Relaxed point defects in ZnBeSe2 (I-42d)

Each is one defect in a periodic cell, named by the atoms that it adds and removes. Nearby atoms may have rearranged, and its site needn't be the most stable one. Unless it was free, the lattice is the bulk crystal's, which may come from another functional.

Zn in place of one Se atom (Be12Se23Zn13, charge +1, atomic moments summing to 0.5 μB), relaxed in r2SCAN+rVV10:
48
Lattice="2.707 -8.1211 -5.3348 2.707 8.1211 -5.3348 8.1211 -2.707 5.3348" pbc="T T T"
Zn 5.411 -2.673 -8.074
Zn 5.355 2.77 -7.866
Be 8.274 -0.082 -7.71
Se 4.027 -4.196 -6.717
Se 4.07 1.145 -6.677
Se 6.75 -1.216 -6.629
Be 5.587 -5.157 -5.609
Zn 8.133 -2.737 -5.303
Be 5.415 -0.007 -5.311
Be 10.87 -0.026 -5.293
Zn 8.126 2.704 -5.292
Be 5.375 5.438 -5.326
Se 12.02 -4.032 -4.053
Se 6.553 -4.112 -3.977
Se 4.217 -1.355 -4.003
Se 9.642 -1.365 -3.99
Se 6.595 1.351 -3.995
Se 4.222 4.054 -4.019
Zn 4.245 -6.992 -3.902
Zn 8.148 -5.452 -2.674
Be 5.384 -2.697 -2.67
Be 10.825 -2.732 -2.695
Zn 2.663 -0.016 -2.695
Zn 8.115 -0.009 -2.661
Be 5.415 2.714 -2.69
Be 10.828 2.7 -2.669
Se 9.418 -9.27 -1.411
Se 9.457 -3.888 -1.356
Se 4.038 1.505 -1.359
Se 9.474 1.52 -1.355
Se 6.756 3.9 -1.354
Se 4.076 -3.883 -1.297
Se 1.338 -1.526 -1.344
Se 6.745 -1.526 -1.34
Se 6.844 -6.908 -1.232
Zn 10.816 -5.382 -0.008
Be 8.106 -2.709 -0.018
Zn 5.422 0.01 0.011
Zn 10.821 0 -0.022
Be 8.13 2.717 -0.036
Se 9.358 -6.78 1.342
Se 6.939 -4.053 1.336
Se 9.301 -1.35 1.303
Se 3.818 -1.264 1.335
Se 6.945 1.367 1.296
Zn 5.377 -2.698 2.626
Be 8.104 -0.008 2.614
Zn 8.078 -2.633 5.228

Zn in place of one Se atom (Be12Se23Zn13, charge +3, atomic moments summing to 0.5 μB), relaxed in r2SCAN+rVV10:
48
Lattice="2.707 -8.1211 -5.3348 2.707 8.1211 -5.3348 8.1211 -2.707 5.3348" pbc="T T T"
Zn 5.428 -2.719 -8.033
Zn 5.112 2.949 -7.729
Be 8.36 -0.303 -7.636
Se 4.039 -4.214 -6.683
Se 4.068 1.137 -6.674
Se 6.741 -1.229 -6.629
Be 5.625 -5.11 -5.588
Zn 8.13 -2.735 -5.264
Be 5.426 0.013 -5.308
Be 10.798 0.01 -5.284
Zn 8.079 2.697 -5.303
Be 5.41 5.364 -5.313
Se 6.572 -4.107 -3.954
Se 11.991 -4.077 -3.965
Se 4.251 -1.369 -4.023
Se 9.635 -1.347 -3.984
Se 6.598 1.342 -3.977
Se 4.221 4.041 -4.011
Zn 2.715 -0.008 -2.815
Zn 8.162 -5.434 -2.667
Be 5.399 -2.691 -2.679
Be 10.791 -2.704 -2.67
Be 10.73 2.707 -2.716
Be 5.496 2.778 -2.742
Zn 8.134 0.009 -2.642
Zn 8.186 5.366 -2.572
Se 6.776 -1.542 -1.355
Se 9.464 -9.235 -1.324
Se 6.767 -6.904 -1.305
Se 4.071 -3.883 -1.325
Se 9.46 -3.89 -1.343
Se 1.393 -1.497 -1.329
Se 4.059 1.483 -1.333
Se 9.488 1.535 -1.326
Se 6.755 3.9 -1.312
Zn 10.583 5.304 -0.123
Zn 10.832 -5.366 -0.016
Be 8.115 -2.713 -0.023
Zn 5.56 -0.001 -0.006
Zn 10.816 -0.026 -0.015
Be 8.13 2.695 -0.011
Zn 2.316 0.429 0.268
Se 9.293 -6.708 1.312
Se 6.897 -4.035 1.318
Se 9.289 -1.354 1.312
Se 3.882 -1.3 1.329
Se 6.966 1.364 1.342
Be 8.147 -0.007 2.635

Zn in place of one Se atom (Be12Se23Zn13, charge -1, atomic moments summing to 0.6 μB), relaxed in r2SCAN+rVV10:
48
Lattice="2.707 -8.1211 -5.3348 2.707 8.1211 -5.3348 8.1211 -2.707 5.3348" pbc="T T T"
Zn 5.405 -2.67 -8.085
Be 7.956 0.19 -7.672
Zn 6.204 1.94 -7.618
Se 4.047 -4.181 -6.757
Se 4.081 1.123 -6.657
Se 6.732 -1.269 -6.574
Be 5.479 -5.361 -5.568
Zn 2.74 2.712 -5.395
Zn 8.144 -2.758 -5.275
Be 5.36 -0.076 -5.284
Zn 4.483 -6.918 -4.328
Se 12.003 -4.04 -4.077
Se 4.241 4.081 -4.057
Se 6.574 -4.115 -4.023
Se 4.197 -1.414 -3.976
Se 9.669 -1.38 -3.983
Se 6.634 1.337 -4.041
Be 5.463 2.724 -2.763
Zn 8.094 -5.447 -2.67
Be 5.392 -2.767 -2.666
Be 10.843 -2.758 -2.672
Zn 2.669 -0.012 -2.696
Zn 8.122 -0.032 -2.672
Se 4.11 1.55 -1.487
Se 9.428 -9.267 -1.428
Se 1.318 -1.558 -1.417
Se 9.472 1.515 -1.377
Se 6.778 3.93 -1.403
Se 4.05 -3.912 -1.315
Se 9.463 -3.926 -1.336
Se 6.736 -1.534 -1.341
Se 6.841 -6.93 -1.204
Be 2.667 -2.661 -0.056
Be 8.122 2.726 -0.06
Zn 10.771 -5.495 0.048
Zn 5.469 -5.354 0.031
Be 8.113 -2.713 -0.023
Zn 5.354 0.03 -0.035
Be 8.218 -8.117 0.07
Se 9.309 -1.329 1.28
Se 3.685 -1.138 1.32
Se 6.911 1.372 1.268
Se 9.44 -6.916 1.433
Se 6.95 -4.02 1.362
Be 8.182 -5.503 2.583
Zn 5.33 -2.589 2.578
Be 8.106 0.021 2.606
Zn 8.142 -2.616 5.257

Zn in place of one Se atom (Be12Se23Zn13, charge -3, atomic moments summing to 0.6 μB), relaxed in r2SCAN+rVV10:
48
Lattice="2.707 -8.1211 -5.3348 2.707 8.1211 -5.3348 8.1211 -2.707 5.3348" pbc="T T T"
Zn 5.425 -2.653 -8.113
Zn 5.749 2.35 -8.018
Be 8.226 -0.053 -7.887
Se 4.041 -4.189 -6.826
Se 4.052 1.122 -6.658
Se 6.78 -1.238 -6.649
Be 5.426 -5.476 -5.619
Be 5.412 -0.059 -5.35
Zn 3.025 -7.785 -5.304
Zn 2.727 -2.8 -5.323
Zn 8.142 -2.73 -5.305
Se 6.584 -4.069 -4.062
Se 12.049 -4.026 -4.13
Se 6.675 1.313 -4.069
Se 4.234 4.04 -4.095
Zn 4.641 -6.758 -4.002
Se 4.241 -1.403 -4.013
Se 9.691 -1.394 -3.982
Be 5.504 2.721 -2.813
Zn 8.085 -5.434 -2.683
Be 10.872 -2.801 -2.695
Zn 2.686 -0.027 -2.712
Be 5.475 -2.715 -2.642
Zn 8.092 -0.104 -2.627
Se 4.13 1.563 -1.618
Se 9.475 -9.308 -1.394
Se 1.379 -1.56 -1.377
Se 9.471 1.492 -1.364
Se 6.797 3.883 -1.376
Se 9.494 -3.952 -1.345
Se 4.098 -3.902 -1.328
Se 6.713 -1.509 -1.281
Se 6.885 -7 -1.208
Zn 5.467 -5.419 -0.051
Be 2.738 -2.723 -0.055
Be 8.101 -2.714 -0.095
Zn 10.813 -0.053 -0.032
Be 8.081 2.681 -0.001
Be 8.24 -8.158 0.069
Zn 4.175 0.792 0.742
Se 6.781 1.314 1.215
Se 7.037 -4.137 1.303
Se 9.255 -1.364 1.29
Se 9.449 -6.897 1.425
Se 3.905 -1.546 1.4
Be 8.223 -5.507 2.639
Zn 5.529 -2.78 2.626
Be 8.012 0.037 2.57

Be in place of one Se atom (Be13Se23Zn12, charge +2), relaxed in r2SCAN+rVV10:
48
Lattice="2.707 -8.1211 -5.3348 2.707 8.1211 -5.3348 8.1211 -2.707 5.3348" pbc="T T T"
Zn 5.408 -2.808 -8.082
Be 5.388 0.103 -8.118
Be 8.389 -0.26 -7.807
Se 4.04 -4.216 -6.675
Se 6.723 -1.159 -6.715
Se 4.068 1.184 -6.668
Be 5.693 -5.107 -5.659
Zn 8.245 -2.8 -5.221
Be 5.386 0.029 -5.249
Zn 2.925 -7.66 -5.078
Se 6.585 -4.069 -4.004
Se 12.072 -3.976 -3.976
Se 4.209 -1.343 -3.989
Se 9.666 -1.315 -4.007
Se 6.635 1.364 -4.015
Se 4.286 4.062 -4.042
Zn 2.872 -5.65 -3.074
Zn 8.162 -5.439 -2.709
Be 5.367 -2.707 -2.67
Zn 2.666 0.001 -2.667
Zn 8.115 -0.003 -2.659
Be 5.46 2.704 -2.705
Be 10.762 -2.721 -2.637
Se 3.999 -4 -1.484
Se 6.775 -6.909 -1.359
Se 6.748 -1.527 -1.357
Se 4.094 1.524 -1.379
Se 9.493 1.558 -1.371
Se 6.805 3.935 -1.379
Se 9.526 -9.26 -1.314
Se 9.439 -3.904 -1.345
Se 1.316 -1.358 -1.198
Be 2.705 -2.708 -0.099
Be 8.116 2.692 -0.096
Be 8.162 -8.06 -0.01
Zn 5.389 -5.363 -0.032
Zn 10.803 -5.376 0.018
Be 8.102 -2.699 -0.032
Zn 5.471 0.033 -0.01
Zn 10.766 0.118 0.058
Se 6.96 -4.066 1.302
Se 3.926 -1.352 1.278
Se 9.32 -1.348 1.289
Se 6.997 1.384 1.301
Se 9.348 -6.757 1.364
Be 8.141 -0.015 2.624
Be 8.166 -5.324 2.714
Zn 5.517 -2.679 2.654

Be in place of one Se atom (Be13Se23Zn12, charge +4), relaxed in r2SCAN+rVV10:
48
Lattice="2.707 -8.1211 -5.3348 2.707 8.1211 -5.3348 8.1211 -2.707 5.3348" pbc="T T T"
Zn 5.485 -2.919 -8.044
Be 5.109 -0.313 -7.768
Zn 5.188 3.108 -7.774
Be 8.476 -0.266 -7.73
Se 4.045 -4.236 -6.665
Se 6.77 -1.171 -6.688
Se 4.117 1.22 -6.687
Be 5.72 -5.097 -5.662
Zn 2.756 -2.62 -5.36
Zn 8.258 -2.901 -5.166
Be 5.48 0.047 -5.195
Se 4.323 4.037 -4.063
Se 6.564 -4.09 -3.971
Se 12.103 -4.007 -3.957
Se 4.258 -1.315 -4.012
Se 9.644 -1.307 -4.044
Se 6.675 1.39 -3.995
Zn 8.188 -5.411 -2.712
Be 5.438 -2.628 -2.689
Be 10.715 -2.638 -2.688
Zn 8.135 0.004 -2.657
Zn 2.754 0.067 -2.711
Be 5.477 2.699 -2.692
Se 9.484 -9.226 -1.38
Se 9.49 -3.868 -1.37
Se 1.443 -1.502 -1.386
Se 6.79 -1.493 -1.354
Se 4.121 1.537 -1.368
Se 9.532 1.566 -1.411
Se 6.824 3.937 -1.388
Se 6.814 -6.873 -1.341
Se 4.148 -3.831 -1.319
Be 8.04 2.569 -0.186
Be 8.127 -2.687 -0.056
Be 8.139 -8.095 -0.018
Zn 5.448 -5.388 0.02
Be 2.75 -2.668 -0.008
Zn 5.499 0.052 -0.026
Zn 10.69 0.169 0.13
Se 9.318 -6.698 1.244
Se 6.963 -4.013 1.298
Se 9.329 -1.365 1.296
Se 3.901 -1.258 1.271
Se 7.002 1.383 1.311
Be 8.159 -5.342 2.592
Zn 5.448 -2.649 2.578
Be 8.175 -0.009 2.594
Zn 7.896 -2.903 4.92

Be in place of one Se atom (Be13Se23Zn12, charge -2), loosely relaxed in r2SCAN+rVV10:
48
Lattice="2.707 -8.1211 -5.3348 2.707 8.1211 -5.3348 8.1211 -2.707 5.3348" pbc="T T T"
Zn 6.053 1.468 -8.175
Zn 5.358 -2.671 -8.021
Be 7.978 0.212 -7.656
Se 4.068 -4.222 -6.666
Se 4.094 1.146 -6.69
Se 6.741 -1.26 -6.549
Be 5.434 -5.531 -5.355
Be 5.361 -0.04 -5.29
Zn 8.117 -2.74 -5.213
Zn 2.834 -7.801 -5.135
Be 4.799 -7.178 -4.288
Se 4.217 4.13 -4.059
Se 6.567 -4.082 -3.979
Se 11.956 -4.049 -4.039
Se 4.18 -1.367 -3.971
Se 9.66 -1.349 -3.955
Se 6.61 1.384 -4.047
Be 5.442 2.771 -2.77
Zn 2.664 0.031 -2.661
Zn 8.092 0.017 -2.679
Zn 8.06 -5.428 -2.648
Be 10.816 -2.76 -2.637
Be 5.354 -2.744 -2.634
Se 4.114 1.608 -1.484
Se 9.435 -9.237 -1.361
Se 3.964 -3.922 -1.401
Se 1.252 -1.444 -1.359
Se 9.438 1.557 -1.363
Se 6.753 3.977 -1.385
Se 9.432 -3.905 -1.303
Se 6.727 -1.495 -1.331
Se 6.816 -6.891 -1.168
Be 2.652 -2.647 -0.122
Zn 10.866 0.04 -0.08
Zn 5.333 0.073 -0.058
Zn 5.375 -5.283 -0.034
Be 8.092 -2.671 -0.001
Be 8.083 2.75 -0.023
Be 8.191 -8.06 0.098
Zn 10.769 -5.481 0.051
Se 9.305 -1.283 1.287
Se 3.628 -1.078 1.276
Se 6.882 1.379 1.297
Se 6.88 -3.967 1.352
Se 9.379 -6.823 1.457
Be 8.134 -5.401 2.614
Zn 5.322 -2.53 2.63
Be 8.102 0.058 2.659

Be in place of one Se atom (Be13Se23Zn12, charge -4), loosely relaxed in r2SCAN+rVV10:
48
Lattice="2.707 -8.1211 -5.3348 2.707 8.1211 -5.3348 8.1211 -2.707 5.3348" pbc="T T T"
Zn 5.35 -2.635 -8.06
Be 8.082 -0.005 -7.982
Se 4.009 -4.183 -6.741
Se 4.055 1.159 -6.662
Se 6.758 -1.244 -6.626
Be 5.181 -5.514 -5.353
Be 5.372 -0.038 -5.358
Zn 2.718 2.641 -5.345
Zn 8.1 -2.716 -5.226
Zn 3.187 -7.567 -5.003
Se 11.968 -4.026 -4.062
Se 6.546 -4.072 -4.016
Se 4.188 -1.367 -3.981
Se 9.685 -1.352 -3.958
Se 6.617 1.335 -4.025
Se 4.204 4.05 -4.009
Be 4.701 -6.736 -3.874
Zn 3.055 -5.708 -3.138
Zn 7.954 -5.472 -2.655
Zn 8.12 -0.024 -2.652
Be 5.427 2.693 -2.708
Be 5.376 -2.75 -2.638
Be 10.842 -2.764 -2.637
Zn 2.636 -0.034 -2.589
Se 4.041 1.572 -1.422
Se 9.481 -9.318 -1.323
Se 4.021 -3.891 -1.317
Se 9.401 -3.922 -1.339
Se 1.299 -1.543 -1.295
Se 6.719 -1.505 -1.305
Se 9.449 1.512 -1.306
Se 6.754 3.89 -1.333
Se 6.789 -7.028 -1.228
Zn 5.407 -5.414 -0.08
Zn 10.773 -5.451 0.024
Be 2.708 -2.706 -0.027
Be 8.083 -2.719 0.007
Zn 5.218 0.021 0.022
Be 8.072 2.716 0.048
Be 8.201 -8.109 0.051
Se 6.936 -4.094 1.341
Se 9.25 -1.352 1.345
Se 6.827 1.346 1.317
Se 9.318 -6.785 1.407
Se 3.874 -1.432 1.394
Be 8.161 -5.437 2.681
Zn 5.446 -2.7 2.682
Be 8.018 0.018 2.667

Be in place of one Se atom (Be13Se23Zn12, charge +1, atomic moments summing to 0.5 μB), relaxed in r2SCAN+rVV10:
48
Lattice="2.707 -8.1211 -5.3348 2.707 8.1211 -5.3348 8.1211 -2.707 5.3348" pbc="T T T"
Zn 5.417 -2.784 -8.092
Be 5.397 0.151 -8.142
Be 8.372 -0.248 -7.807
Se 4.033 -4.146 -6.702
Se 6.706 -1.135 -6.72
Se 4.102 1.196 -6.713
Be 5.347 -5.248 -5.333
Be 5.34 0.049 -5.253
Zn 8.241 -2.785 -5.22
Zn 2.937 -7.8 -5.127
Se 6.587 -4 -3.999
Se 12.018 -4.002 -3.985
Se 4.203 -1.339 -3.979
Se 9.661 -1.297 -4.007
Se 6.585 1.381 -3.981
Se 4.273 4.055 -4.045
Zn 3.45 -5.667 -3.633
Zn 8.118 -5.394 -2.702
Zn 8.094 0.01 -2.665
Be 5.385 -2.687 -2.627
Be 10.768 -2.696 -2.622
Zn 2.705 0.025 -2.643
Be 5.382 2.707 -2.641
Se 4.013 -4.011 -1.504
Se 9.49 1.553 -1.374
Se 6.789 3.923 -1.363
Se 9.54 -9.283 -1.319
Se 6.783 -6.915 -1.34
Se 9.422 -3.869 -1.339
Se 6.745 -1.49 -1.318
Se 3.982 1.585 -1.271
Se 1.347 -1.412 -1.228
Be 2.737 -2.746 -0.103
Be 8.113 2.69 -0.067
Be 8.205 -8.063 0.01
Zn 5.36 -5.363 -0.033
Zn 10.768 -5.362 0.019
Be 8.101 -2.678 -0.004
Zn 5.413 0.068 -0.016
Zn 10.796 0.081 0.006
Se 6.973 -4.095 1.304
Se 3.926 -1.369 1.297
Se 9.332 -1.33 1.309
Se 6.955 1.391 1.316
Se 9.428 -6.825 1.384
Be 8.139 0.024 2.642
Be 8.204 -5.385 2.686
Zn 5.523 -2.713 2.66

Be in place of one Se atom (Be13Se23Zn12, charge +3, atomic moments summing to 0.4 μB), relaxed in r2SCAN+rVV10:
48
Lattice="2.707 -8.1211 -5.3348 2.707 8.1211 -5.3348 8.1211 -2.707 5.3348" pbc="T T T"
Be 5.354 -0.002 -8.121
Zn 5.443 -2.85 -8.042
Zn 5.262 2.898 -7.91
Be 8.416 -0.256 -7.782
Se 4.044 -4.235 -6.665
Se 6.733 -1.151 -6.731
Se 4.079 1.166 -6.691
Be 5.711 -5.107 -5.661
Zn 2.732 -2.637 -5.352
Zn 2.742 -8.042 -5.343
Be 5.438 0.026 -5.252
Zn 8.247 -2.848 -5.218
Se 6.581 -4.077 -3.993
Se 12.047 -4.044 -3.962
Se 4.237 -1.328 -4.008
Se 9.653 -1.321 -4.036
Se 6.646 1.37 -4.02
Se 4.296 4.053 -4.046
Zn 8.173 -5.43 -2.709
Be 5.413 -2.66 -2.69
Be 10.735 -2.701 -2.684
Zn 2.715 0.031 -2.69
Zn 8.119 -0.005 -2.673
Be 5.465 2.697 -2.706
Se 6.796 -6.897 -1.352
Se 4.101 -3.891 -1.366
Se 9.461 -3.886 -1.358
Se 6.771 -1.507 -1.358
Se 4.109 1.526 -1.375
Se 9.503 1.549 -1.396
Se 6.81 3.926 -1.39
Se 9.518 -9.265 -1.324
Se 1.384 -1.448 -1.3
Be 8.085 2.634 -0.137
Be 8.152 -8.089 -0.018
Zn 5.444 -5.389 0.015
Be 2.731 -2.683 -0.037
Be 8.117 -2.688 -0.045
Zn 5.484 0.039 -0.018
Zn 10.727 0.146 0.094
Se 9.313 -6.696 1.288
Se 6.965 -4.029 1.305
Se 9.329 -1.357 1.294
Se 3.926 -1.312 1.285
Se 6.998 1.374 1.309
Zn 5.487 -2.669 2.632
Be 8.156 -0.021 2.62
Be 8.143 -5.33 2.661

Be in place of one Se atom (Be13Se23Zn12, charge -1, atomic moments summing to 0.5 μB), relaxed in r2SCAN+rVV10:
48
Lattice="2.707 -8.1211 -5.3348 2.707 8.1211 -5.3348 8.1211 -2.707 5.3348" pbc="T T T"
Zn 5.365 -2.646 -8.044
Zn 6.192 1.795 -7.999
Be 7.99 0.172 -7.588
Se 4.035 -4.205 -6.707
Se 4.121 1.162 -6.705
Se 6.725 -1.26 -6.531
Be 5.356 -5.494 -5.45
Zn 2.755 2.736 -5.419
Zn 2.935 -7.74 -5.275
Be 5.34 -0.04 -5.282
Zn 8.1 -2.764 -5.217
Be 10.886 0.039 -5.222
Be 4.797 -7.241 -4.201
Se 12.044 -3.972 -4.077
Se 6.514 -4.14 -3.995
Se 4.166 -1.39 -3.984
Se 9.636 -1.367 -3.951
Se 6.586 1.365 -4.015
Se 4.21 4.121 -4.04
Be 5.337 -2.765 -2.655
Be 10.849 -2.746 -2.658
Zn 2.643 -0.006 -2.698
Zn 8.078 -0.005 -2.656
Be 5.418 2.76 -2.744
Zn 8.07 -5.429 -2.645
Se 4.057 1.573 -1.468
Se 9.439 -9.217 -1.371
Se 3.968 -3.961 -1.392
Se 1.256 -1.487 -1.393
Se 9.443 1.542 -1.365
Se 6.745 3.97 -1.379
Se 9.446 -3.899 -1.324
Se 6.693 -1.522 -1.331
Se 6.82 -6.889 -1.148
Be 2.611 -2.666 -0.114
Zn 5.357 0.083 -0.052
Zn 10.741 -5.486 0.048
Zn 5.373 -5.308 0.025
Be 8.089 -2.679 -0.017
Be 8.135 2.783 -0.034
Se 9.302 -1.295 1.27
Se 3.589 -1.026 1.277
Se 6.904 1.414 1.282
Se 6.886 -3.973 1.355
Se 9.39 -6.86 1.459
Be 8.128 -5.44 2.603
Be 8.094 0.057 2.614
Zn 5.353 -2.563 2.672

Be in place of one Se atom (Be13Se23Zn12, charge -3, atomic moments summing to 0.5 μB), loosely relaxed in r2SCAN+rVV10:
48
Lattice="2.707 -8.1211 -5.3348 2.707 8.1211 -5.3348 8.1211 -2.707 5.3348" pbc="T T T"
Zn 5.518 2.245 -8.275
Zn 5.355 -2.596 -8.081
Se 4.043 -4.194 -6.78
Se 6.769 -1.213 -6.643
Se 3.992 1.121 -6.606
Be 5.236 -5.627 -5.497
Be 5.384 -0.056 -5.339
Zn 3.298 -7.199 -5.158
Zn 8.032 -2.751 -5.235
Be 10.902 0.009 -5.238
Se 12.009 -3.97 -4.082
Se 6.473 -4.203 -4.039
Se 4.2 -1.418 -3.999
Se 9.648 -1.389 -3.959
Se 6.612 1.33 -4.021
Se 4.208 4.066 -4.006
Be 4.674 -6.555 -3.735
Zn 8.005 -5.484 -2.66
Be 5.347 -2.819 -2.659
Zn 8.119 -0.027 -2.654
Be 5.431 2.703 -2.713
Be 5.437 -8.062 -2.629
Be 10.818 -2.796 -2.648
Zn 2.648 -0.072 -2.648
Be 10.86 2.728 -2.609
Se 4.078 1.503 -1.451
Se 9.486 -9.28 -1.323
Se 9.415 -3.966 -1.329
Se 3.982 -3.94 -1.331
Se 6.726 -1.563 -1.346
Se 9.44 1.524 -1.307
Se 6.741 3.9 -1.326
Se 6.826 -7.007 -1.203
Se 1.295 -1.461 -1.238
Zn 5.406 -5.414 -0.062
Zn 10.788 -5.518 0.025
Be 2.708 -2.69 -0.025
Be 8.084 -2.746 -0.004
Zn 5.303 -0.031 -0.005
Zn 10.811 -0.019 0.015
Be 8.101 2.751 0.045
Se 9.247 -1.365 1.328
Se 6.858 1.35 1.286
Se 6.923 -4.085 1.355
Se 3.888 -1.395 1.388
Se 9.317 -6.782 1.462
Be 8.036 0.029 2.637
Zn 5.435 -2.694 2.7

Se in place of one Zn atom (Be24Se49Zn23, charge +2), relaxed in r2SCAN+rVV10:
96
Lattice="-8.1211 -8.1211 -5.3348 8.1211 -8.1211 -5.3348 5.4141 -5.4141 10.6695" pbc="T T T"
Se 1.606 -14.777 -9.253
Zn -0.067 -13.464 -7.926
Se 1.356 -17.424 -6.659
Se -4.059 -12.006 -6.666
Se 1.366 -12.002 -6.653
Be 5.368 -10.88 -5.41
Be 0.002 -16.242 -5.315
Zn -2.709 -13.531 -5.3
Zn 2.704 -13.533 -5.315
Be -5.354 -10.871 -5.259
Be -0.005 -10.815 -5.326
Se -8.114 -8.115 -5.332
Zn -2.685 -8.123 -5.318
Se 4.223 -17.592 -4.007
Se 1.183 -14.884 -4
Se -1.177 -12.177 -4
Se 4.241 -12.168 -3.994
Se -4.213 -9.473 -3.983
Se 1.183 -9.47 -4
Se -1.172 -6.765 -3.999
Se 4.217 -6.768 -3.992
Se 6.519 -9.581 -3.918
Zn 2.707 -16.229 -2.678
Be 0.004 -13.529 -2.665
Be 5.423 -13.537 -2.671
Zn 2.696 -10.821 -2.671
Be 0.003 -8.12 -2.665
Zn -2.703 -5.421 -2.689
Zn 8.189 -10.9 -2.6
Zn -2.684 -10.842 -2.646
Be -5.366 -8.171 -2.614
Be 5.369 -8.068 -2.615
Zn 2.698 -5.416 -2.643
Se 3.953 -20.041 -1.415
Se -1.351 -14.715 -1.341
Se 4.056 -14.707 -1.347
Se 6.76 -12.358 -1.32
Se 1.358 -12.348 -1.34
Se -1.351 -9.298 -1.333
Se 4.063 -9.316 -1.329
Se -4.056 -6.921 -1.327
Se 1.359 -6.946 -1.331
Se 6.766 -6.935 -1.32
Se -1.348 -3.903 -1.342
Zn -0.01 -16.224 -0.009
Zn 5.404 -16.211 -0.012
Be -2.698 -13.537 -0.01
Be 2.715 -13.52 -0.01
Be 8.123 -13.545 0.001
Zn 0.014 -10.818 -0.022
Zn 5.418 -10.825 0.024
Be -2.692 -8.121 -0.001
Be 2.709 -8.119 0.007
Zn 0.008 -5.437 -0.005
Se 3.888 -17.567 1.339
Se 1.533 -14.891 1.321
Se 6.931 -14.885 1.33
Se -1.519 -12.177 1.324
Se 3.893 -12.179 1.331
Se 9.302 -12.17 1.325
Se 1.529 -9.478 1.329
Se 6.946 -9.473 1.34
Se -1.524 -6.763 1.329
Se 3.893 -6.773 1.337
Se 1.531 -4.084 1.335
Zn 10.772 -13.596 2.598
Zn 0.082 -13.453 2.602
Be -2.652 -10.781 2.619
Zn 0.011 -8.112 2.642
Be 2.708 -16.215 2.685
Be 8.102 -16.238 2.654
Zn 5.412 -13.529 2.659
Be 2.726 -10.816 2.657
Be 8.117 -10.829 2.674
Zn 5.42 -8.121 2.664
Be 2.72 -5.434 2.68
Se 9.454 -15.056 3.997
Se 4.066 -15.048 4.005
Se 1.383 -12.001 4.01
Se 6.766 -12.008 3.996
Se -1.358 -9.622 3.991
Se 4.074 -9.645 3.995
Se 9.482 -9.639 3.996
Se 1.35 -6.602 4.001
Se 4.068 -4.24 3.999
Zn 8.096 -13.525 5.335
Be 0.047 -10.762 5.259
Be 5.413 -10.832 5.329
Zn 2.714 -8.128 5.301
Zn 2.724 -2.724 5.323
Be 10.77 -10.774 5.409
Se 1.181 -9.472 6.669
Se 6.613 -9.476 6.667
Se 4.235 -6.773 6.658
Be 5.369 -8.164 7.957
Se 6.886 -7.013 9.256

Se in place of one Be atom (Be23Se49Zn24, charge +2), relaxed in r2SCAN+rVV10:
96
Lattice="-8.1211 -8.1211 -5.3348 8.1211 -8.1211 -5.3348 5.4141 -5.4141 10.6695" pbc="T T T"
Se 1.531 -14.888 -9.366
Zn 0.08 -13.429 -8.118
Se 1.52 -17.612 -6.875
Se -4.083 -11.992 -6.691
Se 1.362 -11.995 -6.666
Zn 2.806 -13.459 -5.402
Be -5.427 -10.812 -5.354
Be 5.421 -10.823 -5.358
Be -0.006 -10.821 -5.333
Zn 2.687 -8.157 -5.332
Se 4.244 -17.592 -4.003
Se -1.186 -12.182 -4.001
Se 4.258 -12.155 -3.991
Se -4.204 -9.481 -4.03
Se 1.167 -9.482 -3.994
Se 6.599 -9.463 -4.029
Se -1.184 -6.774 -4
Se 4.203 -6.761 -4.023
Se 1.378 -14.718 -3.8
Zn 8.043 -10.928 -2.777
Be 5.334 -8.176 -2.752
Be -5.329 -8.061 -2.757
Be 5.421 -13.542 -2.679
Zn -2.705 -10.821 -2.655
Zn 2.699 -10.823 -2.684
Be -0.008 -8.121 -2.663
Zn -2.7 -5.404 -2.69
Zn 2.687 -5.41 -2.671
Zn 2.803 -16.324 -2.554
Be -0.055 -13.454 -2.584
Se 6.604 -6.741 -1.543
Se 4.062 -20.126 -1.338
Se -1.347 -14.716 -1.309
Se 4.08 -14.698 -1.313
Se 6.766 -12.361 -1.328
Se 1.361 -12.325 -1.308
Se -1.355 -9.305 -1.33
Se 4.055 -9.302 -1.34
Se -4.05 -6.937 -1.344
Se 1.357 -6.945 -1.343
Se -1.356 -3.89 -1.343
Zn 5.318 -10.907 -0.058
Zn 5.455 -16.228 -0.015
Be 2.692 -13.544 0.015
Be 8.133 -13.544 0.002
Zn -0.013 -10.811 0.028
Be -2.693 -8.114 -0.004
Be 2.69 -8.123 -0.005
Se 8.122 -8.12 0.001
Zn -0.006 -5.423 -0.033
Zn 5.331 -5.329 0.055
Se 3.882 -17.565 1.3
Se 1.517 -14.89 1.333
Se 6.948 -14.879 1.336
Se -1.525 -12.18 1.337
Se 9.309 -12.185 1.339
Se 1.528 -9.469 1.334
Se -1.522 -6.761 1.324
Se 3.875 -6.765 1.329
Se 1.535 -4.08 1.3
Se 3.867 -12.202 1.355
Se 6.74 -9.644 1.539
Be 2.707 -16.23 2.663
Be 8.135 -16.229 2.661
Zn -0.002 -13.531 2.661
Zn 5.416 -13.549 2.665
Zn 10.843 -13.545 2.679
Be 8.172 -10.911 2.747
Be -2.694 -10.832 2.673
Be 2.689 -10.825 2.673
Zn 0.001 -8.113 2.652
Be 2.692 -5.414 2.674
Zn 5.307 -8.043 2.781
Se 4.065 -15.068 3.996
Se 9.477 -15.054 3.999
Se 1.35 -12.014 3.996
Se 6.752 -12.032 4.024
Se 4.031 -9.657 4.031
Se 9.467 -9.653 4.025
Se -1.344 -9.639 3.987
Se 1.35 -6.596 3.997
Se 4.081 -4.251 3.988
Zn -2.7 -13.533 5.3
Zn 2.731 -13.52 5.306
Be 0.012 -10.813 5.315
Be 10.84 -10.84 5.333
Be 5.407 -10.827 5.354
Zn 2.69 -8.109 5.355
Zn 8.117 -8.127 5.365
Be 5.415 -5.414 5.357
Zn 2.786 -2.786 5.398
Se 1.177 -9.473 6.669
Se 6.588 -9.474 6.67
Se 4.228 -6.767 6.669
Be 5.408 -8.12 8
Se 6.765 -6.934 9.322
